Relaxed point defects in LiCuGa2S4 (I-4)

Each is one defect in a periodic cell, named by the atoms that it adds and removes. Nearby atoms may have rearranged, and its site needn't be the most stable one. Unless it was free, the lattice is the bulk crystal's, which may come from another functional.

Ga in place of one S atom (Cu6Ga13Li6S23, charge +3), relaxed in r2SCAN:
48
Lattice="2.7048 -8.1142 -5.2355 2.7048 8.1142 -5.2355 8.1142 -2.7048 5.2355" pbc="T T T"
Cu 5.412 2.665 -7.854
Cu 5.373 -2.577 -7.755
S 6.969 -1.385 -6.586
S 4.096 1.222 -6.638
S 4.08 -4.06 -6.525
Ga 5.007 -0.678 -5.958
Li 2.732 2.676 -5.27
Ga 5.319 -5.401 -5.171
Li 8.122 2.715 -5.184
Li 8.159 -2.821 -5.146
S 9.465 -1.297 -3.968
S 4.067 -6.775 -3.903
S 6.708 -4.148 -3.873
S 12.096 -4.068 -3.915
S 4.03 4.174 -3.93
S 4.298 -1.19 -3.827
Ga 6.112 0.519 -3.237
Ga 5.499 -8.058 -2.689
Ga 10.723 -2.689 -2.7
Cu 8.12 -5.404 -2.552
Cu 2.685 0.089 -2.647
Ga 5.427 -2.862 -2.55
Cu 8.316 -0.196 -2.394
Ga 5.188 3.048 -2.394
S 1.424 -1.364 -1.394
S 6.871 4.056 -1.365
S 9.437 -9.386 -1.33
S 6.771 -6.775 -1.3
S 3.972 -4.061 -1.286
S 9.434 -3.981 -1.319
S 6.737 -1.411 -1.307
S 9.43 1.429 -1.345
S 4.015 1.453 -1.314
Ga 8.129 -8.076 -0.026
Ga 2.708 -2.63 -0.02
Ga 8.096 2.673 0.028
Li 10.757 -5.407 0.09
Ga 8.168 -2.702 0.069
Li 5.409 0.048 0.06
S 6.816 -4.001 1.341
S 4.048 -1.375 1.309
S 9.423 -1.31 1.336
S 9.407 -6.83 1.382
S 6.788 1.417 1.368
Ga 8.136 -5.386 2.599
Cu 5.457 -2.642 2.602
Ga 8.094 0.041 2.639
Li 8.104 -2.722 5.179

Ga in place of one S atom (Cu6Ga13Li6S23, charge -1), loosely relaxed in r2SCAN:
48
Lattice="2.7048 -8.1142 -5.2355 2.7048 8.1142 -5.2355 8.1142 -2.7048 5.2355" pbc="T T T"
Cu 5.359 -2.779 -7.88
Ga 8.061 -0.08 -7.88
Cu 5.359 2.703 -7.838
S 6.674 -1.378 -6.671
S 4.034 -4.1 -6.558
S 4.031 1.273 -6.614
Ga 5.354 -5.428 -5.227
Li 8.002 -2.671 -5.224
Ga 10.8 -0.031 -5.234
Ga 5.498 0.099 -5.246
Li 2.782 2.666 -5.193
Ga 5.37 5.402 -5.232
S 4.061 -6.741 -3.88
S 6.653 -4.102 -3.878
S 12.134 -4.128 -3.907
S 9.556 -1.417 -3.932
S 4.081 -1.323 -3.921
S 4.097 4.117 -3.905
Ga 7.019 1.186 -3.752
Ga 5.492 2.696 -2.676
Cu 8.085 -5.424 -2.633
Ga 10.845 -2.762 -2.636
Ga 5.355 -2.678 -2.643
Cu 2.727 0.009 -2.609
Ga 10.806 2.714 -2.605
Cu 8.064 5.414 -2.594
Cu 8.47 -0.096 -2.472
S 6.799 -6.89 -1.395
S 1.393 -1.384 -1.358
S 6.825 -1.356 -1.391
S 9.431 -9.415 -1.35
S 4.007 -4.022 -1.322
S 9.394 -4.018 -1.349
S 3.966 1.459 -1.328
S 9.533 1.45 -1.197
S 6.762 4.116 -1.236
Li 5.67 -5.268 -0.197
Li 5.367 0.044 -0.067
Li 10.78 -5.397 0.015
Ga 8.123 -2.665 -0.013
Ga 8.073 2.762 -0.013
Li 10.804 5.398 -0.009
S 9.373 -6.796 1.332
S 4.013 -1.385 1.284
S 9.413 -1.37 1.341
S 6.793 1.389 1.307
S 6.81 -3.981 1.353
Ga 8.092 0.016 2.605

Ga in place of one S atom (Cu6Ga13Li6S23, charge -3), loosely relaxed in r2SCAN:
48
Lattice="2.7048 -8.1142 -5.2355 2.7048 8.1142 -5.2355 8.1142 -2.7048 5.2355" pbc="T T T"
Cu 5.372 -2.793 -7.823
Ga 8.042 -0.111 -7.84
Cu 5.327 2.679 -7.802
S 6.664 -1.372 -6.606
S 4.037 1.247 -6.566
S 3.988 -4.095 -6.521
Ga 5.316 -5.451 -5.203
Li 8.003 -2.697 -5.211
Ga 10.735 -0.053 -5.205
Li 2.781 2.644 -5.161
Ga 5.355 5.323 -5.184
Ga 5.596 0.186 -5.043
Ga 7.278 1.418 -3.977
S 12.135 -4.159 -3.884
S 6.592 -4.076 -3.872
S 9.5 -1.418 -3.879
S 3.986 -1.311 -3.945
S 4.026 -6.773 -3.842
S 4.086 4.07 -3.843
Ga 5.61 2.519 -2.756
Cu 8.054 -5.371 -2.654
Ga 10.847 -2.742 -2.616
Ga 5.279 -2.609 -2.644
Cu 2.68 -0.015 -2.561
Cu 8.215 -0.115 -2.511
Ga 10.736 2.634 -2.544
Cu 8.051 5.371 -2.547
S 6.835 -6.901 -1.441
S 3.989 -4.006 -1.354
S 9.364 -3.999 -1.353
S 9.417 -9.434 -1.308
S 1.359 -1.457 -1.309
S 6.767 -1.385 -1.336
S 3.918 1.449 -1.294
S 9.46 1.326 -1.177
S 6.758 4.06 -1.195
Li 5.675 -5.195 -0.283
Li 5.329 0.031 -0.054
Li 10.696 -5.394 0.026
Ga 8.05 -2.694 0.038
Ga 8.084 2.718 0.001
Li 10.798 5.361 0.012
S 3.998 -1.425 1.314
S 6.775 1.377 1.333
S 9.333 -6.833 1.355
S 6.804 -4.031 1.414
S 9.388 -1.372 1.377
Ga 8.07 0.005 2.631

Ga in place of one S atom (Cu6Ga13Li6S23, charge -2, atomic moments summing to 0.5 μB), relaxed in r2SCAN:
48
Lattice="2.7048 -8.1142 -5.2355 2.7048 8.1142 -5.2355 8.1142 -2.7048 5.2355" pbc="T T T"
Cu 5.375 -2.77 -7.861
Ga 8.064 -0.08 -7.871
Cu 5.35 2.701 -7.836
S 6.679 -1.36 -6.652
S 4.027 -4.098 -6.555
S 4.038 1.274 -6.601
Ga 5.352 -5.433 -5.225
Li 8.01 -2.672 -5.23
Ga 10.769 -0.029 -5.231
Ga 5.554 0.165 -5.157
Li 2.788 2.663 -5.184
Ga 5.364 5.379 -5.225
S 4.052 -6.746 -3.876
S 6.64 -4.081 -3.886
S 12.139 -4.129 -3.9
S 9.534 -1.407 -3.914
S 4.059 -1.32 -3.94
Ga 7.174 1.308 -3.866
S 4.101 4.106 -3.887
Cu 8.093 -5.396 -2.659
Ga 5.564 2.622 -2.734
Ga 10.85 -2.74 -2.632
Ga 5.336 -2.645 -2.645
Cu 2.728 0.001 -2.598
Ga 10.778 2.686 -2.594
Cu 8.069 5.404 -2.593
Cu 8.369 -0.117 -2.46
S 6.829 -6.878 -1.432
S 4 -4.001 -1.351
S 9.399 -4.012 -1.354
S 1.377 -1.405 -1.353
S 9.428 -9.414 -1.342
S 6.811 -1.392 -1.347
S 3.957 1.465 -1.323
S 9.514 1.406 -1.197
S 6.771 4.105 -1.227
Li 5.622 -5.268 -0.219
Li 5.367 0.046 -0.08
Li 10.764 -5.397 0.012
Ga 8.108 -2.688 0.009
Ga 8.09 2.756 -0.022
Li 10.804 5.391 -0.009
S 9.361 -6.802 1.328
S 4.01 -1.392 1.283
S 9.413 -1.373 1.349
S 6.801 1.389 1.3
S 6.811 -4.005 1.355
Ga 8.091 0.013 2.604

Ga in place of one Li atom (Cu6Ga13Li5S24, charge +2), loosely relaxed in r2SCAN:
48
Lattice="2.7048 -8.1142 -5.2355 2.7048 8.1142 -5.2355 8.1142 -2.7048 5.2355" pbc="T T T"
Cu 5.383 2.71 -7.862
Cu 5.428 -2.7 -7.845
Ga 8.129 -0.087 -7.795
S 4.085 -4.091 -6.584
S 4.111 1.316 -6.568
S 6.708 -1.325 -6.54
Ga 5.43 -5.38 -5.294
Li 8.08 -2.756 -5.2
Ga 5.4 0.005 -5.206
Ga 10.783 0.013 -5.178
Li 2.721 2.703 -5.24
Ga 5.433 5.378 -5.168
Ga 2.703 8.111 -5.234
S 4.053 -6.778 -3.924
S 6.666 -4.14 -3.862
S 12.171 -4.051 -3.929
S 4.083 -1.318 -3.894
S 9.499 -1.333 -3.901
S 6.721 1.326 -3.907
S 4.095 4.088 -3.885
Ga 10.749 2.695 -2.67
Cu 8.124 -5.416 -2.623
Ga 5.388 -2.692 -2.617
Ga 10.798 -2.641 -2.566
Cu 2.702 0.003 -2.609
Cu 8.1 -0.004 -2.624
Ga 5.418 2.691 -2.623
Cu 8.119 5.386 -2.616
S 6.824 -6.843 -1.366
S 3.97 -3.986 -1.356
S 9.442 -4.018 -1.366
S 9.446 1.383 -1.352
S 9.48 -9.465 -1.314
S 6.792 -1.404 -1.35
S 1.347 -1.349 -1.307
S 4.021 1.397 -1.335
S 6.791 4.014 -1.333
Li 5.395 -5.414 -0.051
Ga 8.104 2.674 -0.073
Li 10.814 -5.395 -0.01
Ga 8.117 -2.707 -0.039
Li 5.432 0.016 -0.005
S 9.415 -6.778 1.333
S 6.797 -4.015 1.301
S 4.032 -1.385 1.344
S 9.437 -1.41 1.314
S 6.849 1.402 1.342
Ga 8.194 0.014 2.554

Ga in place of one Cu atom (Cu5Ga13Li6S24, charge +2), loosely relaxed in r2SCAN:
48
Lattice="2.7048 -8.1142 -5.2355 2.7048 8.1142 -5.2355 8.1142 -2.7048 5.2355" pbc="T T T"
Cu 5.39 -2.709 -7.858
Ga 8.155 -0.051 -7.787
S 4.069 -4.089 -6.578
S 6.712 -1.318 -6.575
S 4.105 1.313 -6.582
Ga 5.441 -5.337 -5.297
Li 2.72 -2.668 -5.266
Ga 10.807 -0.082 -5.289
Li 8.118 -2.722 -5.245
Ga 5.475 -0.02 -5.188
Li 8.146 2.67 -5.214
Ga 5.335 5.428 -5.175
S 4.105 -6.716 -3.895
S 6.724 -4.106 -3.889
S 12.127 -4.094 -3.915
S 4.103 -1.301 -3.906
S 9.498 -1.307 -3.902
S 6.721 1.334 -3.885
S 4.082 4.071 -3.885
Ga 5.458 -2.664 -2.678
Ga 10.775 -2.747 -2.694
Ga 2.708 -5.412 -2.618
Cu 8.145 -5.417 -2.615
Cu 2.708 0.017 -2.622
Cu 8.093 -0.003 -2.604
Ga 5.408 2.708 -2.593
Ga 10.773 2.744 -2.554
Cu 8.118 5.388 -2.628
S 9.447 -9.442 -1.363
S 6.827 -6.814 -1.335
S 4.01 -4.016 -1.34
S 9.439 -3.995 -1.343
S 1.41 -1.396 -1.347
S 6.778 -1.403 -1.327
S 4.006 1.401 -1.33
S 9.427 1.387 -1.339
S 6.804 4.008 -1.34
Ga 8.121 -2.694 -0.003
Li 5.398 0.01 0.002
Li 10.784 0.017 0.022
Ga 8.103 2.694 -0.006
Li 10.804 5.385 -0.032
S 9.433 -6.811 1.336
S 6.825 -4.04 1.318
S 4 -1.394 1.333
S 9.423 -1.392 1.332
S 6.81 1.38 1.328
Ga 8.117 0.001 2.592

One Cu vacancy (Cu11Ga24Li12S48, charge -1), relaxed in r2SCAN:
95
Lattice="-8.1142 -8.1142 -5.2355 8.1142 -8.1142 -5.2355 5.4095 -5.4095 10.4711" pbc="T T T"
Li 0.009 -16.19 -10.427
S 1.404 -14.82 -9.094
S 1.326 -17.529 -6.567
S -4.096 -12.112 -6.578
S 1.3 -12.112 -6.61
Li -2.679 -13.538 -5.273
Li 2.668 -13.505 -5.272
Ga 0.03 -10.827 -5.279
Li 2.707 -18.926 -5.233
Ga -5.402 -10.81 -5.242
Ga 5.403 -10.807 -5.226
Li -2.71 -8.115 -5.229
Li 2.708 -8.114 -5.236
S 4.109 -17.545 -3.886
S 1.293 -14.923 -3.91
S -1.297 -12.127 -3.914
S 4.097 -12.147 -3.906
S -4.104 -9.512 -3.891
S 1.295 -9.493 -3.9
S 6.701 -9.499 -3.89
S -1.305 -6.719 -3.893
S 4.101 -6.732 -3.899
Cu 2.693 -16.227 -2.618
Ga -0.002 -13.523 -2.648
Ga 5.399 -13.522 -2.616
Cu -2.695 -10.825 -2.623
Cu 2.694 -10.824 -2.632
Cu 8.116 -10.809 -2.616
Ga -5.43 -8.099 -2.649
Ga -0.002 -8.116 -2.62
Ga 5.418 -8.094 -2.586
Cu -2.717 -5.403 -2.616
Cu 2.706 -5.409 -2.617
S 6.808 -6.813 -1.375
S 4.009 -20.22 -1.321
S -1.388 -14.816 -1.345
S 4.022 -14.831 -1.335
S 1.378 -12.225 -1.347
S 6.798 -12.223 -1.342
S -1.388 -9.416 -1.333
S 4.004 -9.427 -1.344
S -4.026 -6.816 -1.339
S 1.378 -6.81 -1.335
S -1.393 -4.002 -1.332
Ga 2.713 -18.891 0.045
Li 5.385 -16.255 0.038
Li -0.004 -16.219 0
Ga -2.703 -13.518 0.001
Ga 2.694 -13.527 -0.005
Ga 8.108 -13.525 0.01
Li 0.001 -10.82 0.004
Li 5.405 -10.817 -0.005
Ga -2.717 -8.112 -0.002
Ga 2.708 -8.115 -0.006
Ga 8.075 -8.098 -0.04
Li -0.008 -5.407 0.007
S 1.384 -14.819 1.341
S 6.814 -14.84 1.341
S -1.412 -12.196 1.346
S 3.998 -12.203 1.332
S 9.418 -12.201 1.337
S 1.406 -9.427 1.34
S 6.812 -9.44 1.337
S -1.408 -6.801 1.345
S 4.009 -6.79 1.33
S 1.403 -4.014 1.334
S 3.996 -17.624 1.379
Ga 2.714 -16.233 2.587
Cu -0.011 -13.511 2.63
Cu 5.402 -13.527 2.614
Cu 10.826 -13.509 2.622
Ga -2.709 -10.812 2.648
Ga 2.702 -10.82 2.624
Ga 8.113 -10.814 2.619
Cu -0.002 -8.117 2.626
Cu 5.412 -8.11 2.609
Ga 2.705 -5.405 2.609
Ga 8.102 -16.241 2.651
S 4.076 -14.918 3.9
S 9.514 -14.915 3.895
S 1.321 -12.114 3.902
S 6.722 -12.122 3.895
S -1.311 -9.516 3.913
S 4.094 -9.51 3.895
S 9.489 -9.517 3.9
S 1.318 -6.702 3.895
S 4.091 -4.105 3.895
Ga 5.41 -10.817 5.236
Li 2.702 -8.108 5.237
Ga -0.018 -10.848 5.278
S 1.302 -9.486 6.57
S 6.707 -9.496 6.578
S 4.109 -6.721 6.576
Ga 5.408 -8.107 7.865
S 6.781 -6.797 9.146

Li in place of one Ga atom (Cu12Ga23Li13S48, charge -2), relaxed in r2SCAN:
96
Lattice="-8.1142 -8.1142 -5.2355 8.1142 -8.1142 -5.2355 5.4095 -5.4095 10.4711" pbc="T T T"
S 1.398 -14.834 -9.129
Cu -0.001 -13.517 -7.837
S -4.095 -12.111 -6.594
S 1.299 -12.1 -6.56
Ga 0.087 -16.203 -5.19
Li 2.668 -13.554 -5.225
Li -2.677 -13.49 -5.227
Ga -0.095 -10.844 -5.185
Ga 5.396 -10.832 -5.222
Li -2.703 -8.124 -5.242
Li 2.698 -8.117 -5.215
S 4.125 -17.556 -3.89
S 1.351 -14.94 -3.927
S -1.356 -12.113 -3.925
S 4.093 -12.137 -3.892
S -4.124 -9.494 -3.903
S 1.291 -9.5 -3.906
S 6.706 -9.504 -3.903
S -1.304 -6.733 -3.897
S 4.115 -6.734 -3.886
Cu 2.702 -16.219 -2.643
Li -0.004 -13.527 -2.615
Ga 5.378 -13.535 -2.608
Cu -2.706 -10.838 -2.638
Cu 2.691 -10.819 -2.589
Cu 8.11 -10.84 -2.644
Ga -5.424 -8.13 -2.611
Ga -0.001 -8.143 -2.619
Ga 5.436 -8.099 -2.588
Cu -2.706 -5.413 -2.621
Cu 2.7 -5.418 -2.613
S 9.424 -9.452 -1.368
S 4.02 -20.228 -1.321
S 4.02 -14.82 -1.318
S 1.412 -12.173 -1.305
S 6.791 -12.224 -1.346
S -1.392 -9.433 -1.337
S 4.028 -9.397 -1.342
S -4.022 -6.82 -1.349
S 1.381 -6.826 -1.336
S 6.82 -6.821 -1.324
S -1.391 -4.014 -1.331
Ga 2.694 -18.919 0.008
Li 5.399 -16.225 0.002
Ga 8.115 -13.512 0.001
Ga 2.674 -13.435 -0.036
Li 0.027 -10.858 -0.005
Li -5.407 -10.818 0.001
Li 5.408 -10.808 0
Ga -2.704 -8.127 -0.009
Ga 2.708 -8.115 0.014
Li -0.006 -5.426 0.002
Ga 2.71 -2.71 -0.004
Li 0.001 -0.002 0.004
S 4.005 -17.613 1.347
S 1.413 -14.83 1.322
S 6.818 -14.838 1.335
S -1.415 -12.236 1.334
S 6.814 -9.432 1.325
S -1.417 -6.8 1.345
S 4.018 -6.803 1.339
S 1.41 -4.043 1.324
S 4.034 -12.195 1.362
S 9.41 -12.198 1.351
S 1.399 -9.426 1.357
Ga 2.703 -16.19 2.609
Ga 8.09 -16.237 2.639
Cu -0.001 -13.539 2.607
Cu 5.436 -13.509 2.619
Cu 10.8 -13.512 2.646
Ga -2.693 -10.849 2.594
Ga 2.708 -10.833 2.615
Ga 8.104 -10.785 2.618
Cu -0.008 -8.111 2.629
Cu 5.413 -8.116 2.645
Ga 2.733 -5.407 2.62
S 4.102 -14.898 3.868
S 9.488 -14.931 3.912
S 1.308 -12.133 3.899
S 6.745 -12.111 3.91
S -1.328 -9.527 3.901
S 4.072 -9.532 3.908
S 9.506 -9.506 3.902
S 6.692 -6.766 3.933
S 1.318 -6.703 3.901
S 4.083 -4.117 3.916
Ga -0.001 -10.824 5.235
Ga 5.404 -10.819 5.235
Li 2.704 -8.11 5.247
Li 8.08 -8.086 5.226
Ga 5.433 -5.499 5.196
S 1.293 -9.499 6.58
S 6.701 -9.514 6.588
S 4.073 -6.722 6.616
Ga 5.394 -8.113 7.847
S 6.789 -6.82 9.134
